Relaxed point defects in MgLa4Mo2O12 (C2/m)

Each is one defect in a periodic cell, named by the atoms that it adds and removes. Nearby atoms may have rearranged, and its site needn't be the most stable one. Unless it was free, the lattice is the bulk crystal's, which may come from another functional.

One Mo vacancy (La24Mg6Mo11O72), relaxed in r2SCAN+U:
113
Lattice="-3.8828 8.9058 -7.3701 -3.8828 -8.9058 -7.3701 -20.2248 0 -14.2863" pbc="T T T"
O -23.308 -0.065 -24.233
O -23.358 -3.011 -23.987
O -23.376 2.877 -23.993
La -21.408 -0.099 -22.755
O -19.705 -1.628 -22.315
O -19.505 1.337 -22.314
Mg -23.948 2.858 -21.898
Mg -24.037 -3.062 -21.829
O -22.433 4.331 -21.267
O -22.534 -4.521 -21.208
O -22.548 -1.585 -21.175
O -22.455 1.464 -21.23
La -20.556 2.901 -20.808
La -20.739 -3.087 -20.687
O -18.592 -0.038 -19.52
La -22.564 5.863 -19.51
La -22.598 -0.012 -19.402
La -22.725 -6.216 -19.301
O -18.717 -3.033 -19.309
O -18.68 2.94 -19.311
O -14.62 -1.303 -18.85
O -20.803 -7.558 -18.645
O -20.841 -4.575 -18.588
O -20.828 -1.56 -18.613
O -20.817 1.483 -18.629
O -20.82 4.384 -18.624
O -20.851 7.37 -18.584
Mo -19.051 -7.276 -18.085
Mo -19.051 -4.689 -18.085
Mo -19.051 -1.318 -18.085
Mo -19.051 1.245 -18.085
Mo -19.051 4.618 -18.085
Mo -19.051 7.203 -18.085
O -17.262 -4.575 -17.581
O -17.275 -1.56 -17.557
O -17.252 7.37 -17.586
O -17.3 -7.558 -17.525
O -17.285 1.483 -17.541
O -17.283 4.384 -17.545
O -13.187 0.098 -17.08
O -13.197 -2.721 -17.008
O -13.198 2.965 -17.032
La -15.378 -6.216 -16.869
O -19.386 -3.033 -16.86
O -19.423 2.94 -16.859
La -15.505 -0.012 -16.768
La -15.539 5.863 -16.66
O -19.511 -0.038 -16.65
La -11.289 0.039 -15.587
La -17.364 -3.087 -15.483
La -17.547 2.901 -15.361
O -9.404 -1.376 -15.127
O -15.569 -4.521 -14.961
O -15.555 -1.585 -14.995
O -15.648 1.464 -14.939
O -15.67 4.331 -14.902
Mg -7.93 0.184 -14.623
Mg -14.066 -3.062 -14.341
Mg -14.155 2.858 -14.272
O -12.285 -7.399 -14.073
O -12.385 -4.375 -14.028
O -12.304 -1.481 -13.998
O -12.472 1.541 -14.049
O -12.322 4.494 -14.017
O -18.398 -1.628 -13.854
O -18.598 1.337 -13.855
La -10.548 -2.941 -13.645
La -10.608 2.929 -13.515
La -16.695 -0.099 -13.415
O -8.347 0.529 -12.569
La -12.503 -5.919 -12.284
O -8.545 -3.177 -12.314
O -8.584 3.428 -12.332
La -12.538 6.025 -12.289
O -14.745 -3.011 -12.183
La -12.422 0.036 -12.166
O -14.727 2.877 -12.176
O -14.795 -0.065 -11.936
O -10.72 -7.439 -11.464
O -10.728 -4.377 -11.458
O -10.791 1.556 -11.529
O -10.27 -1.176 -11.42
O -10.726 4.611 -11.437
Mo -8.939 -7.171 -10.942
Mo -8.939 -4.241 -10.942
Mo -8.939 -0.033 -10.942
Mo -8.939 4.469 -10.942
Mo -8.939 7.374 -10.942
O -7.608 -1.176 -10.463
O -7.158 -7.439 -10.419
O -7.15 -4.377 -10.425
O -7.087 1.556 -10.354
O -7.152 4.611 -10.446
La -5.456 0.036 -9.717
La -5.375 -5.919 -9.599
O -9.333 -3.177 -9.57
O -9.294 3.428 -9.551
La -5.34 6.025 -9.594
O -9.531 0.529 -9.314
La -7.27 2.929 -8.368
La -7.33 -2.941 -8.238
O -5.493 -4.375 -7.855
O -5.574 -1.481 -7.885
O -5.556 4.494 -7.866
O -5.593 -7.399 -7.81
O -5.406 1.541 -7.834
Mg -9.948 0.184 -7.26
O -8.474 -1.376 -6.756
La -6.589 0.039 -6.296
O -4.681 -2.721 -4.875
O -4.68 2.965 -4.851
O -4.691 0.098 -4.803
O -3.258 -1.303 -3.034
